Relaxed point defects in C6B5N5 (Cc)

Each is one defect in a periodic cell, named by the atoms that it adds and removes. Nearby atoms may have rearranged, and its site needn't be the most stable one. Unless it was free, the lattice is the bulk crystal's, which may come from another functional.

One interstitial B atom (B61C72N60, charge +3), loosely relaxed in r2SCAN+rVV10:
193
Lattice="4.0043 0 7.8967 -8.7469 0 4.0975 2.0021 -19.8864 3.9484" pbc="T T T"
C -0.524 -3.061 1.315
C -0.556 -0.608 1.306
C -0.718 -6.745 2.021
C -0.763 -4.292 1.984
C -0.81 -1.835 1.969
C -1.224 -6.721 3.339
C -1.299 -4.277 3.313
C -1.344 -1.831 3.3
N -1.227 -11.756 3.469
N -1.223 -9.259 3.465
N -4.92 -4.395 3.478
N -4.913 -1.888 3.486
C 1.976 -18.042 3.927
C -1.518 -5.51 3.987
C -1.589 -3.051 3.963
C -1.618 -0.605 3.964
B -1.5 -13.016 4.131
B -1.47 -10.517 4.134
B -1.46 -8.006 4.097
B 2.038 -3.134 4.066
B 1.997 -0.632 4.053
B -5.134 -5.64 4.172
B -5.159 -3.126 4.162
B -5.173 -0.627 4.154
C 1.449 -18.05 5.262
C 1.483 -15.609 5.278
C 1.537 -13.175 5.303
C -2.03 -5.525 5.337
C -2.138 -3.057 5.295
C -2.157 -0.61 5.299
N -2.114 -18.016 5.44
N 1.552 -10.635 5.417
N 1.579 -8.14 5.426
N 1.558 -5.639 5.418
N 1.504 -3.139 5.402
N 1.464 -0.635 5.387
N -2.078 -15.509 5.452
N -2.032 -13 5.465
N -5.621 -10.634 5.512
N -1.991 -10.484 5.475
N -5.585 -8.142 5.525
N -1.935 -7.959 5.48
N -5.617 -5.642 5.512
N -5.665 -3.139 5.499
N -5.699 -0.635 5.488
C 1.179 -19.269 5.921
C 1.201 -16.827 5.937
C 1.251 -14.383 5.947
C -2.377 -4.274 5.956
B 1.21 -1.88 6.05
C -2.427 -1.826 5.952
B -2.382 -19.262 6.102
B -2.36 -16.763 6.109
B -2.321 -14.262 6.121
B -5.899 -11.883 6.15
B 1.278 -11.885 6.053
B -2.287 -11.757 6.128
B 1.305 -9.387 6.081
B -2.243 -9.25 6.147
B 1.309 -6.887 6.074
C -2.157 -6.737 6.062
B 1.255 -4.384 6.055
B -5.865 -9.388 6.185
B -5.858 -6.889 6.188
B -5.905 -4.383 6.171
B -5.945 -1.88 6.158
C 0.649 -19.271 7.255
C 0.673 -16.823 7.271
C 0.72 -14.368 7.292
C -2.968 -4.234 7.262
C -2.953 -1.818 7.29
N -2.911 -19.269 7.436
C -6.496 -16.82 7.366
N -2.893 -16.766 7.442
C -6.452 -14.367 7.387
N 0.744 -11.922 7.397
N 0.761 -9.406 7.413
N -2.843 -9.261 7.449
N 0.721 -6.896 7.4
N 0.648 -4.393 7.375
N 0.654 -1.888 7.378
N -2.856 -14.263 7.452
N -6.429 -11.922 7.494
N -2.841 -11.76 7.452
N -6.394 -9.407 7.517
N -6.371 -6.897 7.526
C -2.628 -6.721 7.455
N -6.42 -4.392 7.509
N -6.471 -1.889 7.493
C 0.395 -18.043 7.925
C 0.431 -15.587 7.947
C -3.218 -5.447 7.918
C 3.979 -0.601 7.873
B 3.998 -18.017 8.002
C -6.739 -15.588 8.044
B 4.03 -15.518 8.014
C 0.478 -13.152 7.992
B 4.057 -13.023 8.021
B 4.043 -10.528 8.011
B 4.042 -8.024 7.974
B 0.352 -5.642 7.957
B 0.364 -3.124 8.023
C -3.212 -3.024 7.95
C -3.203 -0.593 7.965
B 0.398 -0.627 8.045
B -3.166 -18.015 8.103
B -3.136 -15.517 8.112
C -6.693 -13.153 8.086
B -3.11 -13.022 8.118
B 0.495 -10.659 8.083
B -3.131 -10.529 8.107
B 0.477 -8.157 8.06
B -3.125 -8.039 8.097
B -6.672 -10.655 8.182
B -6.641 -8.148 8.185
B -6.659 -5.639 8.178
B -1.941 -5.926 8.74
N -0.529 -5.653 9.215
C 3.543 -5.522 9.218
C -0.136 -18.05 9.261
N 3.467 -18.017 9.337
C -0.098 -15.608 9.276
C -0.044 -13.173 9.302
N 3.528 -7.977 9.326
C -3.678 -3.057 9.319
C -3.726 -0.605 9.3
N -3.698 -18.017 9.436
N -3.666 -15.514 9.446
N 3.506 -15.512 9.351
N -3.646 -13.011 9.449
N 3.54 -13.005 9.36
N -0.025 -10.635 9.415
N -3.691 -10.508 9.425
N 3.537 -10.494 9.352
N -0.067 -8.144 9.395
N -3.73 -8.009 9.408
C -3.483 -5.541 9.374
N -0.197 -3.139 9.352
N -0.126 -0.634 9.382
C -0.411 -19.265 9.916
C -0.383 -16.825 9.935
C -0.332 -14.383 9.944
B 3.2 -19.265 9.998
B 3.223 -16.765 10.007
B 3.265 -14.264 10.022
B 3.288 -11.76 10.023
B 3.283 -9.25 10.02
C -3.91 -6.78 10.03
C -3.832 -4.269 10.03
B -0.519 -4.337 10.021
B -0.402 -1.87 10.045
C -3.967 -1.83 9.977
B -3.962 -19.266 10.1
B -3.946 -16.766 10.105
B -3.916 -14.268 10.115
B -0.304 -11.886 10.052
B -3.925 -11.77 10.106
B -0.289 -9.399 10.083
B -3.974 -9.274 10.094
B -0.421 -6.943 10.058
C -0.937 -19.262 11.25
N 2.67 -19.269 11.333
C -0.912 -16.816 11.267
N 2.695 -16.764 11.342
C -0.867 -14.364 11.286
C -4.396 -6.733 11.334
C -4.389 -4.269 11.338
C -4.485 -1.828 11.311
N -4.493 -19.27 11.434
N -4.476 -16.766 11.439
N 2.74 -14.26 11.358
N -0.843 -11.921 11.392
N -4.442 -11.766 11.445
N -0.811 -9.407 11.414
N -4.472 -9.274 11.431
N -0.842 -6.898 11.402
N -4.443 -14.265 11.45
C -1.19 -18.037 11.922
C -1.156 -15.583 11.942
B 2.42 -18.014 12.002
B 2.456 -15.514 12.015
C -1.112 -13.151 11.985
C -4.648 -5.507 11.997
C -4.72 -3.046 11.982
B -1.093 -10.658 12.081
B -1.071 -8.157 12.087
C -1.718 -18.048 13.256
C -1.684 -15.606 13.272
C -1.634 -13.17 13.296
C -1.987 -19.266 13.916
C -1.966 -16.826 13.929
C -1.918 -14.381 13.939
C -2.511 -19.267 15.252

One interstitial B atom (B61C72N60, charge -1), loosely relaxed in r2SCAN+rVV10:
193
Lattice="4.0043 0 7.8967 -8.7469 0 4.0975 2.0021 -19.8864 3.9484" pbc="T T T"
C -0.588 -3.067 1.341
C -0.593 -0.621 1.327
C -0.833 -4.301 2.018
C -0.855 -1.844 2
C -0.783 -6.745 2.055
C -1.378 -1.836 3.338
C -1.258 -6.727 3.369
N -4.953 -4.393 3.416
C -1.336 -4.287 3.353
N -1.215 -11.757 3.481
N -1.227 -9.264 3.481
N -4.906 -1.882 3.453
C 1.954 -18.051 3.937
C 1.993 -15.587 3.945
C -1.542 -5.512 4.036
C -1.615 -3.056 4.011
C -1.648 -0.609 3.999
B 2.016 -0.629 4.026
B -1.48 -13.013 4.14
B -1.471 -10.512 4.148
B -1.489 -8.009 4.121
B -5.177 -5.655 4.108
B -5.17 -3.137 4.109
B -5.162 -0.628 4.124
C 1.424 -18.055 5.276
C 1.467 -15.604 5.278
C 1.533 -13.165 5.289
C -2.175 -0.61 5.324
N -2.096 -18.007 5.423
N -2.06 -15.505 5.447
N 1.575 -10.629 5.403
N 1.612 -8.137 5.408
N 1.591 -5.634 5.393
C -2.013 -5.531 5.383
C -2.131 -3.062 5.353
N 1.536 -3.126 5.369
N 1.489 -0.625 5.362
N -2.009 -13 5.474
N -5.626 -10.63 5.49
N -1.987 -10.488 5.49
N -5.59 -8.137 5.499
N -1.97 -7.971 5.49
N -5.612 -5.635 5.48
N -5.668 -3.135 5.455
N -5.689 -0.629 5.458
C 1.151 -19.275 5.939
C 1.178 -16.831 5.945
C 1.241 -14.384 5.94
B 1.292 -11.88 6.041
B 1.317 -4.376 6.036
C -2.337 -4.287 6.048
B 1.246 -1.876 6.026
C -2.429 -1.836 5.997
B -2.363 -19.258 6.082
B -2.342 -16.759 6.099
B -2.3 -14.258 6.124
B -5.9 -11.879 6.13
B -2.265 -11.753 6.143
B 1.351 -9.378 6.079
B 1.359 -6.881 6.071
C -2.197 -6.735 6.088
B -5.891 -4.384 6.137
B -5.936 -1.882 6.121
B -5.861 -9.377 6.159
B -2.242 -9.242 6.17
B -5.85 -6.88 6.157
C 0.621 -19.27 7.272
C 0.652 -16.824 7.27
C 0.714 -14.367 7.285
C -2.964 -1.828 7.326
N -2.896 -19.261 7.414
C -6.514 -16.823 7.37
N -2.873 -16.758 7.433
C -6.464 -14.364 7.382
N 0.772 -11.915 7.389
N 0.845 -9.404 7.42
N 0.822 -6.892 7.402
N 0.78 -4.369 7.367
C -2.862 -4.257 7.359
N 0.706 -1.875 7.359
N -2.834 -14.258 7.456
N -6.431 -11.911 7.475
N -2.809 -11.759 7.471
N -6.384 -9.402 7.496
N -2.786 -9.268 7.495
N -6.359 -6.892 7.5
C -2.619 -6.748 7.46
N -6.401 -4.385 7.479
N -6.458 -1.88 7.458
C 0.368 -18.048 7.935
C 0.416 -15.588 7.944
C 3.95 -5.512 7.909
C 3.938 -3.06 7.903
C 3.936 -0.617 7.895
B 4.017 -18.012 7.986
B 4.05 -15.512 8.009
C 0.487 -13.151 7.988
B 4.048 -10.52 8.022
B 3.974 -8.02 7.987
B 0.495 -5.622 7.982
B 0.456 -3.122 8.019
C -3.203 -3.048 8
C -3.238 -0.606 7.992
B 0.432 -0.624 8.025
B -3.149 -18.011 8.087
B -3.116 -15.511 8.109
C -6.703 -13.147 8.081
B -3.081 -13.015 8.13
B 0.552 -10.653 8.083
B -3.085 -10.519 8.139
B 0.544 -8.148 8.083
B -3.078 -8.023 8.145
C -3.024 -5.473 8.112
B -6.689 -3.13 8.13
B -6.663 -10.649 8.162
B -6.622 -8.14 8.165
B -6.637 -5.635 8.154
B -1.727 -6.187 8.751
N -0.314 -5.602 9.192
C 3.449 -5.529 9.242
C -0.162 -18.051 9.271
N 3.487 -18.009 9.321
C -0.113 -15.604 9.277
N 3.523 -15.506 9.345
C -0.029 -13.169 9.292
N 3.485 -7.984 9.345
C -3.744 -3.069 9.34
N -0.113 -3.119 9.342
C -3.758 -0.616 9.32
N -3.681 -18.011 9.42
N -3.648 -15.508 9.443
N 3.563 -13.002 9.369
N 0.031 -10.64 9.415
N 3.543 -10.496 9.365
N -0.053 -8.159 9.369
N -3.785 -7.997 9.411
C -3.73 -5.537 9.374
N -0.097 -0.621 9.36
N -3.615 -13.005 9.462
N -3.66 -10.499 9.451
C -0.438 -19.269 9.936
C -0.407 -16.828 9.943
C -0.336 -14.383 9.94
B -0.772 -6.951 9.879
B 3.223 -19.262 9.978
B 3.243 -16.76 9.997
B 3.285 -14.259 10.023
B -0.276 -11.884 10.043
B 3.302 -11.755 10.035
B 3.267 -9.246 10.033
C -4.048 -6.76 10.037
C -4.014 -4.302 10.02
B -0.452 -4.35 9.975
B -0.366 -1.867 10.02
C -4.017 -1.849 9.991
B -3.948 -19.265 10.076
B -3.926 -16.762 10.095
B -3.891 -14.261 10.117
B -3.895 -11.757 10.12
B -0.278 -9.381 10.05
B -3.981 -9.248 10.103
C -0.966 -19.266 11.271
N 2.691 -19.26 11.312
C -0.931 -16.819 11.269
N 2.715 -16.757 11.332
C -0.871 -14.365 11.282
N -0.97 -6.9 11.341
C -4.543 -6.733 11.332
C -4.545 -4.29 11.342
C -4.548 -1.84 11.33
N -4.478 -19.262 11.41
N -4.455 -16.759 11.43
N 2.76 -14.257 11.359
N -0.836 -11.914 11.377
N -0.854 -9.406 11.373
N -4.492 -9.271 11.442
N -4.418 -14.26 11.452
N -4.42 -11.763 11.458
C -1.214 -18.044 11.933
C -1.168 -15.585 11.944
B 2.439 -18.01 11.985
B 2.475 -15.51 12.01
C -1.113 -13.148 11.98
B -1.102 -10.647 12.049
B -1.128 -8.135 12.029
B -4.666 -13.016 12.127
C -1.741 -18.052 13.27
C -1.698 -15.602 13.276
C -1.636 -13.165 13.282
C -2.013 -19.274 13.935
C -1.987 -16.829 13.941
C -1.928 -14.38 13.936
C -2.539 -19.272 15.271

One interstitial B atom (B61C72N60, charge -3), loosely relaxed in r2SCAN+rVV10:
193
Lattice="4.0043 0 7.8967 -8.7469 0 4.0975 2.0021 -19.8864 3.9484" pbc="T T T"
C -0.558 -3.055 1.331
C -0.602 -0.604 1.312
C -0.768 -4.27 2.005
C -0.853 -1.826 1.986
C -0.791 -6.731 2.063
B -2.229 -6.681 2.899
C -1.312 -4.273 3.338
C -1.383 -1.827 3.31
N -1.226 -11.759 3.466
N -1.177 -9.277 3.488
N -4.878 -4.376 3.488
N -4.927 -1.872 3.471
C -0.803 -6.743 3.561
C 1.942 -18.037 3.925
C 1.987 -15.58 3.935
C -1.574 -5.529 4
C -1.629 -3.069 3.979
B 2.008 -3.126 4.048
C -1.659 -0.608 3.973
B 1.992 -0.623 4.038
B -1.493 -13.008 4.13
B -1.474 -10.507 4.136
B -1.412 -7.998 4.149
B -5.167 -3.133 4.139
B -5.179 -0.625 4.137
B -5.13 -5.64 4.153
C 1.415 -18.039 5.259
C 1.459 -15.594 5.269
C 1.517 -13.156 5.282
C -2.174 -3.069 5.317
C -2.188 -0.613 5.305
N -2.102 -18.002 5.43
N -2.06 -15.502 5.45
N 1.549 -10.62 5.399
N 1.612 -8.126 5.429
N 1.557 -5.621 5.414
C -2.114 -5.531 5.357
N 1.473 -3.12 5.38
N 1.459 -0.618 5.371
N -2.023 -12.999 5.464
N -5.643 -10.615 5.488
N -2.02 -10.493 5.47
N -5.656 -8.124 5.493
N -2.032 -7.98 5.475
N -5.683 -5.623 5.488
N -5.698 -3.124 5.478
N -5.703 -0.62 5.476
C 1.14 -19.267 5.922
C 1.17 -16.821 5.932
C 1.227 -14.372 5.934
B 1.26 -11.873 6.029
C -2.422 -4.308 5.996
C -2.452 -1.852 5.971
B 1.194 -1.87 6.037
B -2.384 -19.255 6.088
B -2.341 -16.755 6.105
B -2.303 -14.252 6.121
B -5.913 -11.869 6.123
B -2.289 -11.746 6.126
B 1.302 -9.367 6.071
B -2.301 -9.234 6.134
B 1.321 -6.869 6.092
C -2.334 -6.742 6.068
B -5.946 -4.377 6.148
B 1.23 -4.372 6.054
B -5.964 -1.875 6.138
B -5.9 -9.363 6.156
B -5.901 -6.869 6.164
C 0.612 -19.264 7.256
C 0.645 -16.813 7.263
C 0.695 -14.353 7.276
C -2.955 -4.285 7.331
C -2.983 -1.836 7.308
N -2.91 -19.256 7.424
C -6.522 -16.812 7.36
N -2.87 -16.755 7.44
C -6.47 -14.351 7.372
N 0.717 -11.902 7.367
N 0.737 -9.393 7.385
N 0.783 -6.878 7.415
C -2.869 -6.718 7.36
N 0.653 -4.369 7.362
N 0.648 -1.867 7.363
N -2.834 -14.255 7.455
N -6.443 -11.9 7.47
N -2.829 -11.754 7.459
N -6.409 -9.389 7.5
N -2.851 -9.258 7.46
N -6.381 -6.88 7.518
N -6.456 -4.376 7.492
N -6.493 -1.873 7.474
C 0.362 -18.04 7.926
C 0.406 -15.583 7.935
C 4.013 -5.499 7.922
C 3.958 -3.047 7.885
C 3.928 -0.599 7.873
B 4.017 -18.007 7.997
B 4.057 -15.506 8.014
C 0.447 -13.141 7.97
B 0.452 -10.637 8.049
B 4.053 -8.008 8.01
C -3.182 -5.506 8.01
C -3.237 -3.06 7.98
B 0.374 -3.122 8.024
C -3.245 -0.613 7.97
B 0.394 -0.62 8.031
B -3.15 -18.008 8.096
B -3.111 -15.506 8.112
C -6.713 -13.141 8.072
B -3.083 -13.008 8.123
B -3.098 -10.507 8.12
B 0.502 -8.129 8.083
B -3.122 -8.003 8.107
B 0.437 -5.62 8.065
B -6.682 -10.638 8.162
B -6.643 -8.126 8.18
B -6.674 -5.627 8.174
C -0.164 -18.046 9.258
N 3.485 -18.004 9.33
C -0.122 -15.596 9.269
N 3.527 -15.503 9.348
C -0.075 -13.154 9.275
N 3.543 -7.999 9.343
C -3.706 -5.518 9.342
C 3.522 -5.503 9.25
C -3.759 -3.062 9.316
N -0.178 -3.114 9.348
C -3.771 -0.611 9.304
N -3.678 -18.004 9.432
N -3.64 -15.502 9.447
N 3.566 -13.002 9.362
N -0.092 -10.621 9.371
N 3.567 -10.499 9.361
N 0.014 -8.138 9.409
N -3.665 -7.978 9.441
N -0.085 -5.608 9.377
N -0.142 -0.616 9.363
N -3.611 -12.999 9.458
N -3.631 -10.49 9.453
C -0.44 -19.279 9.917
C -0.409 -16.826 9.931
C -0.358 -14.372 9.928
B 3.208 -19.256 9.988
B 3.245 -16.755 10.004
B 3.285 -14.255 10.021
B -0.348 -11.869 10.016
B 3.305 -11.753 10.028
B 3.31 -9.245 10.037
B -0.383 -4.383 10.023
C -3.996 -4.292 9.998
B -0.413 -1.872 10.023
C -4.032 -1.837 9.976
B -3.954 -19.257 10.09
B -3.919 -16.755 10.104
B -3.884 -14.254 10.119
B -3.878 -11.749 10.119
B -0.292 -9.354 10.052
B -3.902 -9.236 10.123
C -3.94 -6.737 10.054
B 0.136 -6.856 10.239
C -0.97 -19.268 11.254
N 2.674 -19.253 11.321
C -0.936 -16.814 11.259
N 2.713 -16.752 11.338
C -0.889 -14.352 11.27
C -4.511 -4.27 11.336
C -4.551 -1.823 11.309
N -4.486 -19.256 11.424
N -4.45 -16.754 11.438
N 2.754 -14.254 11.354
N -0.868 -11.898 11.365
N -0.807 -9.386 11.403
N -0.818 -6.878 11.423
C -4.444 -6.72 11.35
N -4.411 -14.255 11.453
N -4.402 -11.758 11.455
N -4.417 -9.264 11.456
C -1.218 -18.047 11.921
C -1.176 -15.583 11.93
B 2.432 -18.005 11.993
B 2.473 -15.504 12.011
C -1.133 -13.139 11.966
B -4.656 -13.01 12.124
B -1.101 -10.627 12.052
B -4.663 -10.511 12.121
B -1.09 -8.108 12.057
C -1.747 -18.044 13.256
C -1.703 -15.594 13.265
C -1.647 -13.152 13.274
C -2.023 -19.271 13.916
C -1.991 -16.822 13.925
C -1.935 -14.371 13.926
C -2.55 -19.263 15.252

One interstitial B atom (B61C72N60, charge +2, atomic moments summing to 0.6 μB), loosely relaxed in r2SCAN+rVV10:
193
Lattice="4.0043 0 7.8967 -8.7469 0 4.0975 2.0021 -19.8864 3.9484" pbc="T T T"
C -0.533 -3.061 1.316
C -0.567 -0.612 1.306
C -0.733 -6.745 2.026
C -0.775 -4.292 1.986
C -0.822 -1.834 1.97
C -1.233 -6.721 3.342
C -1.311 -4.28 3.315
C -1.358 -1.831 3.303
N -1.224 -11.759 3.473
N -1.224 -9.26 3.469
N -4.914 -4.392 3.472
N -4.915 -1.885 3.481
C 1.967 -18.041 3.927
C -1.523 -5.505 3.989
C -1.601 -3.049 3.967
C -1.633 -0.603 3.965
B 1.998 -0.63 4.049
B -1.495 -13.018 4.134
B -1.469 -10.517 4.137
B -1.466 -8.007 4.103
B 2.042 -3.131 4.062
B -5.175 -0.626 4.148
B -5.132 -5.64 4.166
B -5.157 -3.126 4.156
C 1.438 -18.051 5.263
C 1.476 -15.605 5.276
C 1.535 -13.17 5.297
C -2.032 -5.524 5.344
C -2.148 -3.053 5.293
C -2.17 -0.608 5.294
N -2.116 -18.014 5.436
N 1.556 -10.633 5.412
N 1.583 -8.138 5.421
N 1.559 -5.637 5.413
N 1.506 -3.135 5.396
N 1.464 -0.633 5.383
N -2.075 -15.51 5.452
N -2.023 -13.003 5.469
N -5.613 -10.633 5.511
N -1.986 -10.487 5.48
N -5.576 -8.139 5.523
N -1.941 -7.964 5.481
N -5.607 -5.638 5.511
N -5.659 -3.136 5.494
N -5.699 -0.632 5.483
C 1.167 -19.27 5.921
C 1.191 -16.826 5.934
C 1.246 -14.38 5.944
B 1.28 -11.884 6.048
B 1.258 -4.381 6.05
C -2.385 -4.274 5.962
B 1.209 -1.879 6.045
C -2.437 -1.826 5.954
B -2.386 -19.262 6.097
B -2.36 -16.763 6.107
B -2.315 -14.263 6.124
B -5.893 -11.883 6.146
B -2.274 -11.758 6.134
B 1.312 -9.384 6.078
B 1.312 -6.884 6.071
C -2.17 -6.731 6.063
B -5.856 -9.385 6.182
B -2.236 -9.246 6.152
B -5.849 -6.885 6.185
B -5.895 -4.381 6.169
B -5.943 -1.879 6.153
C 0.636 -19.267 7.252
C 0.663 -16.821 7.266
C 0.716 -14.368 7.288
C -2.953 -4.236 7.268
C -2.958 -1.82 7.293
N -2.914 -19.266 7.431
C -6.504 -16.821 7.365
N -2.891 -16.764 7.441
C -6.456 -14.368 7.385
N 0.75 -11.92 7.394
N 0.776 -9.405 7.413
N 0.732 -6.893 7.399
C -2.651 -6.726 7.442
N 0.656 -4.389 7.368
N 0.652 -1.886 7.373
N -2.849 -14.262 7.456
N -6.427 -11.919 7.49
N -2.822 -11.76 7.461
N -6.386 -9.404 7.514
N -2.812 -9.262 7.466
N -6.364 -6.893 7.523
N -6.411 -4.388 7.507
N -6.468 -1.885 7.489
C 0.383 -18.041 7.922
C 0.424 -15.587 7.944
C -3.162 -5.452 7.943
C 3.971 -0.604 7.875
B 3.999 -18.016 8.001
C -6.745 -15.588 8.042
B 4.032 -15.517 8.014
C 0.48 -13.151 7.989
B 4.063 -13.022 8.024
B 4.045 -10.528 8.014
B 4.018 -8.026 7.975
B 0.365 -5.638 7.96
B 0.369 -3.125 8.02
C -3.204 -3.031 7.957
C -3.211 -0.596 7.967
B 0.395 -0.627 8.039
B -3.167 -18.013 8.1
B -3.132 -15.515 8.113
C -6.695 -13.151 8.083
B -3.097 -13.02 8.123
B 0.508 -10.657 8.083
B -3.107 -10.525 8.119
B 0.492 -8.155 8.063
B -3.113 -8.033 8.106
B -6.668 -10.652 8.177
B -6.636 -8.144 8.181
B -6.654 -5.636 8.174
B -1.924 -6.006 8.801
N -0.492 -5.642 9.215
C 3.525 -5.525 9.223
C -0.148 -18.051 9.259
N 3.467 -18.016 9.334
C -0.103 -15.606 9.275
C -0.039 -13.172 9.299
N 3.517 -7.983 9.329
C -3.666 -3.065 9.328
N -0.189 -3.134 9.349
C -3.733 -0.612 9.303
N -3.698 -18.016 9.434
N -3.662 -15.513 9.448
N 3.507 -15.512 9.351
N 3.546 -13.006 9.363
N -0.01 -10.636 9.416
N -3.679 -10.506 9.433
N 3.539 -10.497 9.356
N -0.055 -8.146 9.393
N -3.748 -8.005 9.409
C -3.471 -5.553 9.391
N -0.131 -0.631 9.375
N -3.634 -13.011 9.454
C -0.424 -19.266 9.916
C -0.391 -16.826 9.933
C -0.332 -14.382 9.943
B 3.199 -19.265 9.995
B 3.223 -16.764 10.006
B 3.268 -14.264 10.023
B 3.292 -11.76 10.028
B 3.28 -9.251 10.024
B -0.458 -6.938 10.034
C -3.942 -6.784 10.037
C -3.825 -4.278 10.035
B -0.503 -4.339 10.015
B -0.402 -1.869 10.04
C -3.967 -1.834 9.981
B -3.962 -19.265 10.097
B -3.944 -16.765 10.105
B -3.909 -14.267 10.118
B -0.294 -11.887 10.051
B -3.913 -11.768 10.11
B -0.28 -9.395 10.079
B -3.979 -9.27 10.096
C -0.947 -19.263 11.252
N 2.667 -19.268 11.329
C -0.919 -16.818 11.264
N 2.695 -16.764 11.34
C -0.867 -14.367 11.286
C -4.443 -6.737 11.329
C -4.399 -4.277 11.342
C -4.488 -1.832 11.316
N -4.491 -19.268 11.431
N -4.474 -16.766 11.439
N 2.743 -14.262 11.358
N -0.836 -11.92 11.391
N -4.434 -11.767 11.448
N -0.812 -9.406 11.409
N -4.481 -9.276 11.432
N -0.861 -6.896 11.392
N -4.437 -14.265 11.452
C -1.198 -18.038 11.923
C -1.16 -15.586 11.942
B 2.417 -18.014 11.998
B 2.458 -15.515 12.014
C -1.108 -13.152 11.984
C -4.673 -5.505 11.997
C -4.725 -3.051 11.987
B -1.085 -10.657 12.078
B -1.074 -8.153 12.079
C -1.727 -18.052 13.259
C -1.688 -15.606 13.272
C -1.631 -13.17 13.293
C -1.996 -19.271 13.92
C -1.973 -16.827 13.93
C -1.92 -14.38 13.938
C -2.519 -19.268 15.253
